Relaxed structures from a DFT study of an N dangling bond (backed by two Si) near the interface of Si3N4 on Si(001)

They can include metastable forms and reference structures, such as a clean host or a free molecule. Learned potentials proposed many of the starting structures, and made any amorphous part.

A reaction's end (H18N72Si163), relaxed in r2SCAN:
253
Lattice="11.5491 0 0 0 11.5491 0 0.5542 0.4135 28.1478" pbc="T T T"
N 6.86 3.531 0.029
Si 6.552 8.951 0.036
N 11.399 5.026 0.1
N 6.548 10.639 0.116
H 0.105 5.991 0.273
N 4.035 3.927 0.472
N 4.153 0.221 0.572
Si 9.707 0.461 0.796
Si 9.916 4.562 0.979
Si 9.707 8.474 0.974
Si 2.477 3.453 1.149
Si 5.64 3.796 1.214
Si 2.546 11.515 1.236
Si 2.811 7.721 1.325
Si 5.643 11.414 1.408
Si 5.207 7.832 1.541
Si 9.964 2.371 2.215
Si 2.124 5.66 2.343
Si 9.766 6.394 2.376
Si 5.885 5.808 2.504
Si 9.627 10.211 2.486
Si 5.994 1.915 2.575
Si 2.163 9.633 2.575
Si 2.266 1.799 2.707
Si 5.718 9.677 2.924
Si 8.037 2.161 3.724
Si 0.183 6.057 3.698
Si 0.199 2.147 3.786
Si 7.872 6.051 3.77
Si 0.098 9.883 3.764
Si 3.968 5.771 3.883
Si 7.824 9.849 3.953
Si 4.148 1.929 4.052
Si 3.843 9.732 4.215
Si 0.185 4.109 5.106
Si 7.933 4.08 5.114
Si 0.17 7.926 5.138
Si 0.168 0.223 5.191
Si 7.897 0.27 5.225
Si 7.856 7.887 5.24
Si 4.052 3.927 5.296
Si 3.956 7.699 5.313
Si 4.012 0.119 5.488
Si 9.833 4.059 6.514
Si 9.815 0.179 6.599
Si 2.068 4.032 6.555
Si 6.025 4.032 6.556
Si 2.028 7.848 6.606
Si 5.935 7.839 6.597
Si 9.815 7.861 6.551
Si 2.021 0.2 6.679
Si 6.018 0.186 6.682
Si 9.822 2.151 7.914
Si 2.065 5.934 7.95
Si 9.822 5.95 7.933
Si 9.815 9.769 7.95
Si 5.985 2.148 7.974
Si 2.052 2.151 7.972
Si 5.976 5.932 7.955
Si 2.078 9.768 7.967
Si 5.98 9.756 7.971
Si 7.917 2.149 9.311
Si 11.706 2.147 9.337
Si 4.017 2.155 9.286
Si 7.896 5.948 9.307
Si 11.726 5.936 9.329
Si 4.017 5.958 9.279
Si 7.893 9.741 9.337
Si 11.731 9.748 9.345
Si 4.029 9.776 9.301
Si 4.027 0.188 10.588
Si 7.9 0.184 10.6
Si 11.736 0.176 10.62
Si 4.012 4.07 10.671
Si 7.894 4.066 10.707
Si 11.75 4.059 10.722
Si 4.026 7.847 10.692
Si 7.886 7.819 10.733
Si 11.749 7.822 10.738
Si 5.957 0.227 11.919
Si 2.122 0.21 11.957
Si 5.925 4.083 12.035
Si 9.816 11.676 11.953
Si 2.135 4.086 12.097
Si 9.832 4.054 12.054
Si 2.138 7.836 12.122
Si 5.931 7.828 12.092
Si 9.817 7.786 12.092
Si 5.891 2.129 13.313
Si 9.833 2.06 13.256
Si 9.818 9.764 13.338
Si 2.096 9.861 13.332
Si 5.971 9.87 13.268
Si 2.163 2.11 13.352
Si 9.867 5.896 13.54
Si 2.179 5.94 13.607
Si 5.896 5.913 13.55
Si 7.876 2.026 14.507
Si 11.747 2.026 14.594
Si 7.869 9.771 14.645
Si 4.061 10.034 14.595
Si 11.726 9.788 14.705
Si 4.036 2.212 14.796
Si 7.874 5.767 14.831
Si 11.796 5.917 14.981
Si 4.063 5.933 15.143
Si 8.034 7.803 15.947
Si 7.881 11.739 15.911
Si 4.133 8.241 16.01
Si 11.664 11.727 16.023
Si 4.025 0.301 16.135
Si 7.891 3.73 16.073
Si 11.739 3.789 16.102
Si 0.337 7.98 16.221
Si 4.009 3.822 16.59
H 6.92 7.817 16.993
H 9.65 9.796 17.088
Si 9.706 0.687 17.284
Si 9.816 3.162 17.289
Si 9.831 8.32 17.305
Si 2.35 8.659 17.428
Si 2.005 11.782 17.419
Si 6.06 11.775 17.364
Si 6.183 3.263 17.646
Si 1.82 3.309 17.749
Si 5.618 8.671 17.767
N 6.153 10.24 18.19
N 2.117 10.24 18.277
N 6.293 1.599 18.44
N 1.634 1.636 18.491
N 2.713 7.4 18.564
N 9.815 4.008 18.87
N 6.662 4.353 18.94
H 6.865 10.191 18.931
N 1.346 4.518 18.951
H 11.534 7.174 18.95
N 5.595 7.611 18.996
N 4.025 5.136 19.444
N 11.131 9.885 19.429
Si 9.928 11.151 19.398
Si 4.196 6.886 19.464
Si 1.321 7.319 19.567
Si 9.823 8.709 19.62
Si 8.229 4.09 19.668
Si 11.339 4.247 19.769
Si 1.242 10.139 19.809
Si 0.782 1.362 20.06
N 8.747 10.072 20.109
N 10.666 0.863 20.226
Si 6.419 1.716 20.21
Si 5.387 4.349 20.182
Si 2.486 4.906 20.27
H 10.044 1.643 20.412
N 7.837 2.629 20.603
N 1.609 8.722 20.576
N 5.116 2.74 20.697
N 0.499 2.917 20.663
N 1.709 6.315 20.841
N 1.585 11.529 20.819
H 6.165 8.719 20.934
H 3.972 10.177 20.899
N 9.309 7.762 20.987
N 8.398 5.053 21.088
N 10.949 5.059 21.278
N 4.108 7.155 21.252
N 5.984 0.576 21.485
H 6.474 5.868 21.589
Si 2.538 7.698 21.565
Si 8.342 9.214 21.595
N 5.79 5.125 21.678
Si 9.596 6.149 21.686
N 6.619 9.228 21.702
N 3.09 4.37 21.821
N 3.987 10.395 21.896
Si 11.245 3.481 22.049
Si 8.3 3.593 21.989
Si 4.883 1.812 22.141
Si 4.279 5.698 22.232
Si 2.656 11.473 22.238
Si 5.702 10.577 22.271
N 3.17 1.577 22.355
N 9.78 2.769 22.381
H 11.594 8.764 22.511
Si 2.501 3.105 22.837
H 11.023 11.564 22.802
N 11.3 7.97 23.069
N 2.386 8.082 23.143
N 0.816 3.035 23.222
N 8.955 9.536 23.229
N 9.28 6.417 23.419
N 7.989 3.806 23.705
N 5.435 2.034 23.809
Si 9.806 8.082 23.836
N 2.095 10.842 23.818
N 10.886 11.518 23.811
N 8.217 0.941 23.852
Si 9.099 2.411 23.901
N 4.207 5.938 23.937
Si 1.09 7.43 23.967
N 6.051 10.819 23.988
N 1.346 5.786 24.111
H 4.43 7.927 24.229
Si 9.221 11.077 24.174
Si 2.661 9.249 24.332
Si 6.581 0.88 24.433
N 3.072 3.522 24.382
H 0.583 5.266 24.534
Si 8.382 5.324 24.476
N 4.296 8.817 24.7
Si 11.978 2.739 24.845
Si 2.816 5.196 24.757
Si 0.791 11.538 24.778
N 7.034 6.297 24.891
Si 5.488 5.633 25.027
N 10.27 2.507 25.073
Si 4.462 2.791 25.067
Si 5.554 9.77 25.276
N 1.4 8.435 25.356
N 1.286 1.482 25.54
N 10.088 8.394 25.562
N 5.236 4.129 25.799
N 11.939 4.075 25.913
N 8.803 10.835 25.852
N 9.108 4.885 26.01
N 6.572 1.006 26.18
N 11.872 10.717 26.153
N 3.92 1.726 26.314
Si 10.296 3.719 26.25
N 6.979 8.837 26.283
Si 11.652 9.039 26.274
Si 6.763 7.072 26.447
Si 8.812 9.224 26.356
N 2.809 5.328 26.498
N 4.749 10.577 26.516
N 5.19 6.51 26.583
Si 2.302 1.712 26.941
Si 5.035 0.631 26.996
H 4.034 10.034 26.983
Si 7.996 11.938 27.024
Si 4.439 5.053 27.077
Si 1.411 4.568 27.167
H 10.242 3.257 27.635
Si 8.581 5.085 27.678
N 7.789 6.584 27.693
Si 11.991 11.078 27.829
N 9.027 1.326 27.899
N 2.052 3.174 27.946
H 2.981 8.32 28.043
N 11.596 9.251 28.04
N 2.034 11.878 27.997
H 7.752 2.976 28.117
H 8.383 7.314 28.074
N 8.835 9.005 28.068

A reaction's end (H18N72Si163), relaxed in r2SCAN:
253
Lattice="11.5491 0 0 0 11.5491 0 0.5542 0.4135 28.1478" pbc="T T T"
N 6.864 3.53 0.028
Si 6.566 8.949 0.041
N 11.404 5.027 0.091
N 6.561 10.638 0.121
H 0.112 5.99 0.272
N 4.04 3.934 0.465
N 4.161 0.222 0.571
Si 9.717 0.458 0.797
Si 9.925 4.558 0.977
Si 9.721 8.468 0.97
Si 2.482 3.459 1.144
Si 5.644 3.798 1.213
Si 2.552 11.518 1.236
Si 2.816 7.725 1.325
Si 5.65 11.414 1.411
Si 5.213 7.833 1.542
Si 9.968 2.369 2.217
Si 2.126 5.664 2.343
Si 9.77 6.39 2.374
Si 5.886 5.808 2.507
Si 9.632 10.205 2.483
Si 5.994 1.917 2.577
Si 2.165 9.637 2.575
Si 2.268 1.804 2.704
Si 5.718 9.677 2.928
Si 8.037 2.162 3.725
Si 0.185 6.056 3.7
Si 0.201 2.148 3.788
Si 7.874 6.051 3.771
Si 0.1 9.883 3.767
Si 3.967 5.772 3.887
Si 7.826 9.848 3.952
Si 4.146 1.93 4.055
Si 3.841 9.734 4.219
Si 0.182 4.109 5.11
Si 7.928 4.079 5.116
Si 0.167 7.926 5.141
Si 0.164 0.223 5.194
Si 7.893 0.27 5.226
Si 7.852 7.886 5.241
Si 4.046 3.927 5.301
Si 3.949 7.7 5.318
Si 4.004 0.121 5.493
Si 9.827 4.059 6.517
Si 9.808 0.179 6.601
Si 2.062 4.031 6.563
Si 6.019 4.032 6.56
Si 2.02 7.847 6.613
Si 5.929 7.838 6.6
Si 9.809 7.859 6.553
Si 2.012 0.202 6.689
Si 6.011 0.186 6.685
Si 9.81 2.151 7.917
Si 9.811 5.949 7.937
Si 5.975 2.147 7.98
Si 2.037 2.153 7.986
Si 2.052 5.932 7.959
Si 5.966 5.931 7.96
Si 2.065 9.767 7.975
Si 5.97 9.755 7.975
Si 9.804 9.768 7.952
Si 4.006 2.155 9.295
Si 7.907 2.15 9.317
Si 11.684 2.151 9.349
Si 7.885 5.948 9.313
Si 11.71 5.932 9.338
Si 4.006 5.957 9.286
Si 7.882 9.739 9.34
Si 4.017 9.774 9.306
Si 11.714 9.745 9.352
Si 4.014 0.186 10.595
Si 7.889 0.184 10.603
Si 11.713 0.176 10.626
Si 3.996 4.071 10.681
Si 7.878 4.067 10.715
Si 11.713 4.061 10.743
Si 4.012 7.846 10.699
Si 7.87 7.819 10.74
Si 11.724 7.817 10.747
Si 5.947 0.223 11.922
Si 2.101 0.205 11.957
Si 5.912 4.085 12.043
Si 9.796 11.671 11.967
Si 2.109 4.08 12.098
Si 9.795 4.072 12.092
Si 2.117 7.831 12.122
Si 5.915 7.829 12.1
Si 9.794 7.783 12.109
Si 5.88 2.127 13.312
Si 9.805 2.058 13.267
Si 2.072 9.856 13.33
Si 5.974 9.871 13.277
Si 2.144 2.102 13.353
Si 9.794 9.758 13.355
Si 2.139 5.931 13.602
Si 5.88 5.913 13.56
Si 9.8 5.918 13.595
Si 7.852 2.02 14.528
Si 11.726 2.022 14.594
Si 4.044 10.021 14.573
Si 7.86 9.738 14.677
Si 11.706 9.778 14.715
Si 4.024 2.192 14.791
Si 7.809 5.846 14.921
Si 11.761 5.925 14.988
Si 4.025 5.927 15.116
Si 7.849 11.719 15.923
Si 4.12 8.221 15.975
Si 11.641 11.725 16.022
Si 4.013 0.28 16.127
Si 7.87 3.741 16.076
Si 11.72 3.791 16.097
Si 7.771 7.866 16.148
Si 11.839 7.979 16.247
Si 3.999 3.805 16.572
H 9.613 9.789 17.135
Si 9.682 0.679 17.286
Si 9.8 3.153 17.281
Si 9.74 8.3 17.309
Si 2.359 8.68 17.399
Si 6.029 11.701 17.388
Si 1.992 11.787 17.401
Si 5.908 8.53 17.467
Si 6.176 3.218 17.642
Si 1.812 3.309 17.732
N 6.074 10.133 18.183
N 2.111 10.247 18.262
N 1.63 1.641 18.482
N 6.284 1.55 18.453
N 2.773 7.435 18.552
N 5.66 7.376 18.743
H 6.384 6.664 18.801
N 9.814 3.998 18.87
N 6.658 4.336 18.942
N 1.345 4.527 18.939
H 11.586 7.18 18.907
H 6.807 10.097 18.902
N 4.026 5.1 19.436
Si 4.184 6.834 19.41
N 11.133 9.89 19.444
Si 9.929 11.155 19.404
Si 1.358 7.333 19.546
Si 9.824 8.713 19.616
Si 8.235 4.067 19.668
Si 11.34 4.249 19.756
Si 1.246 10.149 19.795
Si 0.787 1.367 20.05
N 8.75 10.077 20.125
N 10.674 0.87 20.228
Si 6.425 1.685 20.213
Si 5.379 4.302 20.187
Si 2.479 4.893 20.265
H 10.053 1.652 20.407
N 7.835 2.618 20.609
N 1.637 8.733 20.555
N 5.115 2.705 20.697
N 0.513 2.926 20.655
N 1.753 6.332 20.822
N 1.596 11.535 20.809
H 4.011 10.254 20.869
N 9.302 7.759 20.987
H 6.135 8.661 21.039
N 8.402 5.047 21.084
N 4.165 7.174 21.186
N 10.961 5.067 21.267
N 6.002 0.56 21.501
Si 2.587 7.726 21.533
H 6.527 5.794 21.603
Si 8.355 9.214 21.602
N 5.791 5.102 21.665
Si 9.604 6.148 21.681
N 6.629 9.215 21.738
N 3.101 4.373 21.813
N 3.997 10.394 21.881
Si 11.258 3.486 22.042
Si 8.308 3.586 21.99
Si 4.895 1.794 22.153
Si 4.295 5.704 22.213
Si 2.662 11.472 22.229
Si 5.709 10.57 22.29
N 3.18 1.574 22.36
N 9.793 2.774 22.377
H 11.602 8.765 22.49
Si 2.514 3.105 22.834
H 11.033 11.566 22.799
N 11.316 7.97 23.05
N 2.42 8.077 23.119
N 0.83 3.038 23.215
N 8.973 9.536 23.232
N 9.297 6.413 23.417
N 7.999 3.804 23.703
N 5.449 2.032 23.812
Si 9.826 8.081 23.831
N 2.107 10.837 23.807
N 10.901 11.52 23.809
N 8.23 0.94 23.854
Si 9.113 2.41 23.899
N 4.226 5.945 23.917
Si 1.112 7.428 23.935
N 6.06 10.821 24
N 1.364 5.785 24.089
H 4.445 7.92 24.24
Si 9.237 11.077 24.177
Si 2.678 9.246 24.32
Si 6.596 0.879 24.44
N 3.089 3.526 24.374
H 0.602 5.271 24.521
Si 8.397 5.322 24.476
Si 2.832 5.2 24.745
N 4.311 8.82 24.693
Si 11.992 2.741 24.838
Si 0.807 11.537 24.773
N 7.049 6.297 24.885
Si 5.502 5.636 25.018
N 10.284 2.507 25.069
Si 4.474 2.793 25.067
N 1.414 8.431 25.33
Si 5.567 9.767 25.285
N 1.301 1.483 25.531
N 10.105 8.393 25.555
N 5.246 4.135 25.791
N 11.952 4.081 25.9
N 8.818 10.834 25.854
N 9.119 4.88 26.009
N 11.896 10.712 26.146
N 6.584 1.006 26.185
Si 10.311 3.719 26.248
N 3.932 1.728 26.312
N 6.991 8.837 26.28
Si 11.671 9.033 26.263
Si 6.775 7.073 26.443
Si 8.827 9.222 26.354
N 2.819 5.335 26.486
N 4.757 10.576 26.52
N 5.199 6.516 26.57
Si 2.313 1.714 26.937
Si 5.044 0.631 26.998
H 4.045 10.034 26.993
Si 8.009 11.936 27.029
Si 4.447 5.06 27.07
Si 1.421 4.573 27.158
H 10.267 3.254 27.631
Si 8.588 5.081 27.679
N 7.798 6.581 27.688
Si 12.004 11.075 27.824
N 9.041 1.327 27.898
N 2.062 3.179 27.936
H 2.989 8.322 28.042
N 11.609 9.246 28.03
N 2.044 11.881 27.993
H 7.757 2.975 28.121
H 8.391 7.311 28.074
N 8.848 9 28.064

A reaction's end (H18N72Si163), relaxed in r2SCAN:
253
Lattice="11.5491 0 0 0 11.5491 0 0.5542 0.4135 28.1478" pbc="T T T"
N 6.867 3.53 0.033
Si 6.566 8.949 0.039
N 11.407 5.027 0.094
N 6.562 10.637 0.123
H 0.11 5.992 0.269
N 4.042 3.932 0.469
N 4.161 0.221 0.572
Si 9.717 0.46 0.798
Si 9.926 4.559 0.977
Si 9.721 8.472 0.973
Si 2.483 3.458 1.145
Si 5.644 3.798 1.215
Si 2.553 11.518 1.236
Si 2.813 7.723 1.325
Si 5.65 11.412 1.41
Si 5.209 7.833 1.54
Si 9.968 2.37 2.217
Si 2.125 5.662 2.342
Si 9.77 6.391 2.374
Si 5.884 5.809 2.505
Si 9.631 10.208 2.485
Si 5.993 1.915 2.577
Si 2.163 9.636 2.575
Si 2.267 1.803 2.705
Si 5.715 9.676 2.927
Si 8.036 2.162 3.723
Si 0.183 6.055 3.7
Si 0.2 2.147 3.788
Si 7.872 6.052 3.767
Si 0.099 9.883 3.767
Si 3.965 5.772 3.885
Si 7.823 9.848 3.951
Si 4.146 1.93 4.055
Si 3.839 9.734 4.219
Si 0.179 4.108 5.109
Si 7.924 4.081 5.112
Si 0.164 7.925 5.141
Si 0.162 0.223 5.194
Si 7.888 0.269 5.223
Si 7.849 7.886 5.239
Si 4.043 3.927 5.299
Si 3.946 7.699 5.317
Si 4.001 0.121 5.493
Si 9.82 4.06 6.512
Si 9.803 0.178 6.597
Si 2.059 4.031 6.561
Si 6.016 4.032 6.558
Si 2.018 7.847 6.611
Si 5.927 7.838 6.598
Si 9.805 7.858 6.551
Si 2.009 0.203 6.688
Si 6.009 0.185 6.683
Si 9.799 2.152 7.908
Si 9.806 5.948 7.934
Si 9.797 9.767 7.948
Si 5.971 2.148 7.976
Si 2.033 2.154 7.986
Si 2.049 5.932 7.957
Si 5.963 5.931 7.957
Si 2.061 9.767 7.973
Si 5.966 9.755 7.972
Si 7.901 2.148 9.316
Si 4.005 2.155 9.293
Si 11.671 2.155 9.338
Si 7.88 5.946 9.312
Si 11.705 5.931 9.333
Si 4.003 5.955 9.283
Si 7.877 9.738 9.339
Si 11.707 9.745 9.346
Si 4.013 9.775 9.303
Si 4.011 0.185 10.593
Si 7.88 0.181 10.603
Si 11.694 0.181 10.61
Si 3.996 4.071 10.678
Si 7.876 4.064 10.714
Si 11.705 4.06 10.737
Si 4.007 7.846 10.694
Si 7.865 7.816 10.739
Si 11.712 7.817 10.739
Si 2.082 0.222 11.93
Si 5.942 0.217 11.928
Si 5.912 4.079 12.044
Si 9.787 11.671 11.965
Si 2.104 4.065 12.085
Si 9.791 4.076 12.092
Si 2.106 7.831 12.108
Si 5.908 7.824 12.097
Si 9.787 7.784 12.11
Si 5.882 2.121 13.317
Si 9.812 2.062 13.26
Si 2.024 9.873 13.287
Si 5.964 9.858 13.283
Si 2.148 2.096 13.357
Si 9.774 9.758 13.357
Si 2.115 5.918 13.577
Si 5.886 5.911 13.559
Si 9.79 5.923 13.601
Si 7.862 2.031 14.517
Si 3.993 10.052 14.517
Si 11.729 2.022 14.594
Si 7.848 9.737 14.696
Si 11.691 9.782 14.711
Si 4.032 2.167 14.803
Si 7.804 5.844 14.945
Si 11.757 5.917 14.987
Si 4.007 5.849 15.081
Si 3.882 8.159 15.792
Si 7.871 11.735 15.91
Si 11.648 11.726 16.023
Si 7.878 3.737 16.08
Si 11.729 3.786 16.102
Si 4.032 0.248 16.15
Si 7.83 7.869 16.178
Si 11.853 7.976 16.235
H 5.197 8.607 16.495
Si 4.003 3.782 16.592
H 9.646 9.797 17.125
Si 9.694 0.682 17.292
Si 9.81 3.158 17.29
Si 9.789 8.312 17.322
Si 2.339 8.663 17.432
Si 6.086 11.712 17.4
Si 1.998 11.781 17.406
Si 6.193 3.224 17.65
Si 1.818 3.306 17.743
Si 6.227 8.527 17.789
N 2.118 10.24 18.264
N 6.252 10.2 18.262
N 1.636 1.634 18.483
N 6.299 1.563 18.451
N 2.769 7.416 18.551
N 9.827 4.004 18.872
N 6.676 4.32 18.937
N 1.36 4.522 18.945
H 11.588 7.184 18.925
N 5.677 7.471 18.873
H 6.908 10.273 19.053
N 4.043 5.128 19.433
Si 4.254 6.879 19.42
N 11.148 9.892 19.447
Si 9.942 11.153 19.41
Si 1.368 7.324 19.555
Si 9.846 8.71 19.631
Si 8.243 4.079 19.669
Si 11.354 4.25 19.764
Si 1.26 10.144 19.808
Si 0.795 1.365 20.058
N 8.768 10.074 20.132
N 10.681 0.869 20.232
Si 6.436 1.706 20.217
Si 5.401 4.335 20.174
Si 2.509 4.909 20.26
H 10.059 1.65 20.415
N 7.854 2.62 20.61
N 1.649 8.729 20.563
N 5.131 2.73 20.698
N 0.518 2.922 20.659
N 1.749 6.325 20.832
N 1.606 11.534 20.813
H 4.003 10.206 20.889
N 9.322 7.761 20.997
H 6.16 8.681 20.996
N 8.415 5.048 21.087
N 4.16 7.167 21.217
N 10.97 5.065 21.274
N 6.005 0.571 21.496
Si 2.588 7.711 21.546
H 6.505 5.849 21.573
Si 8.362 9.21 21.608
N 5.812 5.115 21.668
Si 9.613 6.146 21.686
N 6.636 9.223 21.723
N 3.112 4.373 21.813
N 4.005 10.396 21.892
Si 11.264 3.485 22.046
Si 8.315 3.59 21.991
Si 4.902 1.809 22.146
Si 4.307 5.703 22.216
Si 2.674 11.475 22.235
Si 5.718 10.576 22.282
N 3.188 1.578 22.357
N 9.8 2.774 22.383
H 11.608 8.768 22.504
Si 2.521 3.11 22.832
H 11.037 11.565 22.802
N 11.32 7.972 23.062
N 2.416 8.081 23.128
N 0.836 3.037 23.217
N 8.974 9.534 23.239
N 9.303 6.412 23.423
N 8.005 3.804 23.706
N 5.453 2.034 23.812
Si 9.829 8.079 23.838
N 2.113 10.842 23.813
N 10.903 11.518 23.812
N 8.235 0.94 23.857
Si 9.118 2.411 23.902
N 4.231 5.941 23.924
Si 1.115 7.43 23.947
N 6.067 10.821 23.996
N 1.367 5.786 24.096
H 4.451 7.924 24.233
Si 9.239 11.077 24.18
Si 2.682 9.248 24.323
Si 6.599 0.881 24.438
N 3.091 3.525 24.376
H 0.604 5.27 24.523
Si 8.4 5.321 24.478
Si 2.837 5.2 24.746
N 4.315 8.818 24.696
Si 11.996 2.742 24.839
Si 0.81 11.538 24.776
N 7.053 6.297 24.89
Si 5.506 5.635 25.022
N 10.289 2.505 25.073
Si 4.478 2.793 25.067
N 1.419 8.433 25.341
Si 5.571 9.769 25.281
N 1.302 1.484 25.536
N 10.108 8.392 25.563
N 5.25 4.133 25.797
N 11.954 4.081 25.903
N 8.821 10.835 25.858
N 9.121 4.878 26.014
N 11.895 10.714 26.15
N 6.586 1.005 26.185
N 3.934 1.728 26.314
Si 10.315 3.717 26.25
N 6.994 8.837 26.284
Si 11.674 9.035 26.269
Si 6.779 7.072 26.446
Si 8.83 9.222 26.358
N 2.822 5.334 26.489
N 4.761 10.576 26.519
N 5.204 6.514 26.577
Si 2.315 1.715 26.939
Si 5.046 0.631 26.997
H 4.047 10.034 26.986
Si 8.01 11.936 27.029
Si 4.45 5.058 27.073
Si 1.424 4.574 27.159
H 10.272 3.253 27.635
Si 8.591 5.081 27.68
N 7.801 6.582 27.694
Si 12.004 11.077 27.827
N 9.039 1.329 27.901
N 2.062 3.179 27.94
H 2.983 8.321 28.044
N 11.611 9.25 28.036
N 2.044 11.882 27.995
H 7.76 2.975 28.124
H 8.396 7.311 28.077
N 8.849 9.002 28.069
